Relaxed surfaces of La2Pd12Au5 (R-3m)

Miller indices refer to the conventional cell with roughly a = 9.3 Å, c = 13.9 Å. A slab's termination, or an adsorbate's site, needn't be the most stable one. Unless it was free, the lattice is the bulk crystal's, which may come from another functional.

A (11-20) slab with H added as an adsorbate (10 Au, 1 H, 4 La and 24 Pd atoms), relaxed in r2SCAN with the first 19 atoms held:
39
Lattice="7.0363 0 0 1.9016 10.43 0 0 0 23.495" pbc="T T F"
Au 3.518 0 6.405
Pd 6.644 3.577 6.515
Pd 2.294 6.853 6.515
Au 0.937 1.031 6.625
Au 8.001 9.399 6.625
La 3.104 3.453 7.044
La 5.834 6.977 7.044
Pd 5.265 1.527 7.744
Pd 3.673 8.903 7.744
Pd 0.951 5.215 8.247
Pd 5.321 4.205 8.829
Pd 3.617 6.225 8.829
Pd 2.666 1.01 8.938
Au 0.475 2.607 8.884
Au 1.426 7.822 8.884
Pd 6.272 9.42 8.938
Pd 0 0 9.368
Pd 2.791 3.638 9.798
Pd 6.147 6.792 9.798
La 4.946 1.603 11.008
La 3.995 8.837 10.985
Au 7.097 4.162 11.144
Pd 1.405 1.586 11.236
Au 4.471 5.216 11.235
Au 1.857 6.291 11.152
Pd 7.513 8.855 11.235
Pd 2.93 3.452 12.799
Pd 5.959 6.993 12.802
Pd 7.018 0.008 13.11
Pd 2.505 0.831 13.523
Pd 7.974 5.225 13.531
Pd 6.395 9.585 13.521
Au 7.504 2.597 13.63
Pd 5.483 4.386 13.585
Pd 3.448 6.105 13.553
Au 8.44 7.846 13.629
Pd 3.944 8.687 13.706
Pd 4.97 1.728 13.771
H 4.125 3.343 14.08

A (11-20) slab with O added as an adsorbate (10 Au, 4 La, 1 O and 24 Pd atoms), relaxed in r2SCAN with the first 19 atoms held:
39
Lattice="7.0363 0 0 1.9016 10.43 0 0 0 23.495" pbc="T T F"
Pd 4.975 1.75 7.103
Pd 3.963 8.68 7.103
Au 0.48 2.592 7.375
Pd 5.466 4.347 7.446
Pd 0.951 5.215 7.404
Pd 3.472 6.083 7.446
Au 8.458 7.838 7.375
Pd 2.529 0.844 7.478
Pd 6.409 9.586 7.478
Pd 0 0 7.83
Pd 2.958 3.446 8.191
Pd 5.98 6.984 8.191
Pd 1.399 1.536 9.798
La 4.916 1.631 9.798
Au 7.096 4.175 9.798
Au 4.469 5.215 9.798
Au 1.842 6.255 9.798
La 4.022 8.799 9.798
Pd 7.539 8.894 9.798
Pd 2.719 3.692 11.088
Pd 6.192 6.784 11.088
Pd 7.023 0.009 11.541
Pd 2.742 1.087 12.091
Au 7.485 2.615 12.066
Pd 3.61 6.307 12.091
Au 8.461 7.827 12.1
Pd 6.249 9.415 12.109
Pd 5.303 4.171 12.202
Pd 7.944 5.239 12.703
Pd 3.695 8.978 13.126
Pd 5.287 1.487 13.256
La 3.138 3.714 14.164
La 5.632 6.737 14.181
Au 0.907 0.981 14.293
Au 7.98 9.314 14.357
Pd 6.751 3.521 14.473
Pd 2.392 6.95 14.505
Au 3.509 0.004 14.602
O 3.985 5.533 15.091

A (11-20) slab with O added as an adsorbate (10 Au, 4 La, 1 O and 24 Pd atoms), relaxed in r2SCAN with the first 19 atoms held:
39
Lattice="7.0363 0 0 1.9016 10.43 0 0 0 23.495" pbc="T T F"
Pd 4.975 1.75 7.103
Pd 3.963 8.68 7.103
Au 0.48 2.592 7.375
Pd 5.466 4.347 7.446
Pd 0.951 5.215 7.404
Pd 3.472 6.083 7.446
Au 8.458 7.838 7.375
Pd 2.529 0.844 7.478
Pd 6.409 9.586 7.478
Pd 0 0 7.83
Pd 2.958 3.446 8.191
Pd 5.98 6.984 8.191
Pd 1.399 1.536 9.798
La 4.916 1.631 9.798
Au 7.096 4.175 9.798
Au 4.469 5.215 9.798
Au 1.842 6.255 9.798
La 4.022 8.799 9.798
Pd 7.539 8.894 9.798
Pd 2.727 3.679 11.085
Pd 6.211 6.75 11.085
Pd 0 0 11.539
Pd 2.725 1.058 12.091
Au 7.505 2.613 12.086
Pd 5.312 4.14 12.136
Pd 3.626 6.29 12.136
Au 1.433 7.817 12.086
Pd 6.213 9.372 12.091
Pd 0.951 5.215 12.734
Pd 5.272 1.474 13.196
Pd 3.666 8.955 13.196
La 3.235 3.707 14.205
La 5.703 6.723 14.205
Au 0.935 1.038 14.314
Au 8.003 9.391 14.314
Pd 6.644 3.52 14.476
Pd 2.294 6.91 14.476
Au 3.518 0 14.593
O 4.469 5.215 15.18

A (11-20) slab (10 Au, 4 La and 24 Pd atoms), relaxed in r2SCAN with the first 19 atoms held:
38
Lattice="7.0363 0 0 1.9016 10.43 0 0 0 23.495" pbc="T T F"
Pd 4.975 1.75 7.103
Pd 3.963 8.68 7.103
Au 0.48 2.592 7.375
Pd 5.466 4.347 7.446
Pd 0.951 5.215 7.404
Pd 3.472 6.083 7.446
Au 8.458 7.838 7.375
Pd 2.529 0.844 7.478
Pd 6.409 9.586 7.478
Pd 0 0 7.83
Pd 2.958 3.446 8.191
Pd 5.98 6.984 8.191
Pd 1.399 1.536 9.798
La 4.916 1.631 9.798
Au 7.096 4.175 9.798
Au 4.469 5.215 9.798
Au 1.842 6.255 9.798
La 4.022 8.799 9.798
Pd 7.539 8.894 9.798
Pd 2.736 3.651 11.067
Pd 6.2 6.781 11.066
Pd 7.036 0.001 11.555
Pd 2.691 1.037 12.12
Au 7.46 2.601 12.061
Au 1.475 7.831 12.061
Pd 6.246 9.397 12.117
Pd 5.312 4.193 12.245
Pd 3.624 6.243 12.242
Pd 7.986 5.216 12.658
Pd 5.286 1.519 13.296
Pd 3.649 8.916 13.295
La 3.061 3.453 13.899
La 5.876 6.98 13.898
Au 0.929 1.033 14.367
Au 8.006 9.4 14.364
Pd 6.761 3.574 14.478
Pd 2.175 6.859 14.477
Au 3.517 0.001 14.626

A (11-20) slab with C added as an adsorbate (10 Au, 1 C, 4 La and 24 Pd atoms), relaxed in r2SCAN with the first 19 atoms held:
39
Lattice="7.0363 0 0 1.9016 10.43 0 0 0 23.495" pbc="T T F"
Au 3.518 0 6.405
Pd 6.644 3.577 6.515
Pd 2.294 6.853 6.515
Au 0.937 1.031 6.625
Au 8.001 9.399 6.625
La 3.104 3.453 7.044
La 5.834 6.977 7.044
Pd 5.265 1.527 7.744
Pd 3.673 8.903 7.744
Pd 0.951 5.215 8.247
Pd 5.321 4.205 8.829
Pd 3.617 6.225 8.829
Pd 2.666 1.01 8.938
Au 0.475 2.607 8.884
Au 1.426 7.822 8.884
Pd 6.272 9.42 8.938
Pd 0 0 9.368
Pd 2.791 3.638 9.798
Pd 6.147 6.792 9.798
La 4.976 1.606 10.98
Au 7.13 4.144 11.133
Au 1.883 6.253 11.083
La 4.012 8.878 11.123
Pd 1.421 1.591 11.233
Pd 7.562 8.892 11.242
Au 4.453 5.169 11.27
Pd 6.36 6.706 12.591
Pd 3.243 3.312 12.929
Pd 2.018 10.316 13.075
Pd 2.719 0.723 13.368
Pd 5.729 4.173 13.501
Pd 1.333 5.064 13.491
Au 1.66 7.704 13.544
Pd 5.165 1.547 13.726
Au 0.705 2.463 13.706
Pd 3.923 6.183 13.747
Pd 6.459 9.235 13.687
C 5.219 7.676 13.812
Pd 3.871 8.865 14.402

A (11-20) slab with C added as an adsorbate (10 Au, 1 C, 4 La and 24 Pd atoms), relaxed in r2SCAN with the first 19 atoms held:
39
Lattice="7.0363 0 0 1.9016 10.43 0 0 0 23.495" pbc="T T F"
Pd 4.975 1.75 7.103
Pd 3.963 8.68 7.103
Au 0.48 2.592 7.375
Pd 5.466 4.347 7.446
Pd 0.951 5.215 7.404
Pd 3.472 6.083 7.446
Au 8.458 7.838 7.375
Pd 2.529 0.844 7.478
Pd 6.409 9.586 7.478
Pd 0 0 7.83
Pd 2.958 3.446 8.191
Pd 5.98 6.984 8.191
Pd 1.399 1.536 9.798
La 4.916 1.631 9.798
Au 7.096 4.175 9.798
Au 4.469 5.215 9.798
Au 1.842 6.255 9.798
La 4.022 8.799 9.798
Pd 7.539 8.894 9.798
Pd 2.754 3.633 11.065
Pd 6.184 6.796 11.065
Pd 0 0 11.555
Pd 2.696 1.033 12.132
Au 7.468 2.583 12.064
Au 1.47 7.847 12.065
Pd 6.242 9.396 12.132
Pd 5.321 4.19 12.26
Pd 3.618 6.24 12.26
Pd 0.951 5.215 12.544
Pd 5.345 1.511 13.371
Pd 3.593 8.918 13.371
La 3.168 3.349 13.918
La 5.77 7.08 13.918
Au 0.93 1.046 14.398
Au 8.008 9.383 14.398
Pd 6.904 3.654 14.544
C 0.951 5.215 14.516
Pd 2.035 6.776 14.544
Au 3.518 0 14.637

A (11-20) slab (10 Au, 4 La and 24 Pd atoms), relaxed in r2SCAN with the first 19 atoms held:
38
Lattice="7.0363 0 0 1.9016 10.43 0 0 0 23.495" pbc="T T F"
Au 3.518 0 6.405
Pd 6.644 3.577 6.515
Pd 2.294 6.853 6.515
Au 0.937 1.031 6.625
Au 8.001 9.399 6.625
La 3.104 3.453 7.044
La 5.834 6.977 7.044
Pd 5.265 1.527 7.744
Pd 3.673 8.903 7.744
Pd 0.951 5.215 8.247
Pd 5.321 4.205 8.829
Pd 3.617 6.225 8.829
Pd 2.666 1.01 8.938
Au 0.475 2.607 8.884
Au 1.426 7.822 8.884
Pd 6.272 9.42 8.938
Pd 0 0 9.368
Pd 2.791 3.638 9.798
Pd 6.147 6.792 9.798
La 4.943 1.596 11.005
La 3.994 8.82 11.015
Au 7.082 4.146 11.146
Au 1.851 6.273 11.142
Pd 1.413 1.577 11.239
Au 4.467 5.213 11.235
Pd 7.521 8.843 11.241
Pd 2.981 3.426 12.819
Pd 5.97 6.97 12.825
Pd 1.904 10.416 13.139
Pd 2.537 0.825 13.515
Pd 0.959 5.199 13.52
Pd 6.409 9.569 13.529
Au 0.494 2.583 13.642
Pd 5.485 4.331 13.555
Pd 3.468 6.064 13.565
Au 8.455 7.816 13.636
Pd 4.99 1.73 13.732
Pd 3.954 8.669 13.736

A (11-20) slab with CH3 added as an adsorbate (10 Au, 1 C, 3 H, 4 La and 24 Pd atoms), relaxed in r2SCAN with the first 19 atoms held:
42
Lattice="7.0363 0 0 1.9016 10.43 0 0 0 23.495" pbc="T T F"
Pd 4.975 1.75 7.103
Pd 3.963 8.68 7.103
Au 0.48 2.592 7.375
Pd 5.466 4.347 7.446
Pd 0.951 5.215 7.404
Pd 3.472 6.083 7.446
Au 8.458 7.838 7.375
Pd 2.529 0.844 7.478
Pd 6.409 9.586 7.478
Pd 0 0 7.83
Pd 2.958 3.446 8.191
Pd 5.98 6.984 8.191
Pd 1.399 1.536 9.798
La 4.916 1.631 9.798
Au 7.096 4.175 9.798
Au 4.469 5.215 9.798
Au 1.842 6.255 9.798
La 4.022 8.799 9.798
Pd 7.539 8.894 9.798
Pd 2.727 3.646 11.067
Pd 6.221 6.76 11.07
Pd 7.033 0.006 11.556
Pd 2.678 1.014 12.118
Au 7.497 2.613 12.138
Pd 5.321 4.151 12.105
Au 1.484 7.822 12.063
Pd 6.231 9.365 12.109
Pd 3.647 6.231 12.257
Pd 0.988 5.201 12.68
Pd 5.268 1.453 13.206
Pd 3.664 8.906 13.277
La 3.195 3.463 13.946
La 5.917 6.847 13.965
Au 0.909 1.049 14.345
Au 7.998 9.386 14.356
Pd 6.38 3.672 14.511
Pd 2.191 6.867 14.488
Au 5.408 10.428 14.622
H 4.318 5.393 15.6
C 5.199 4.766 15.894
H 5.833 5.427 16.506
H 4.803 4.031 16.608
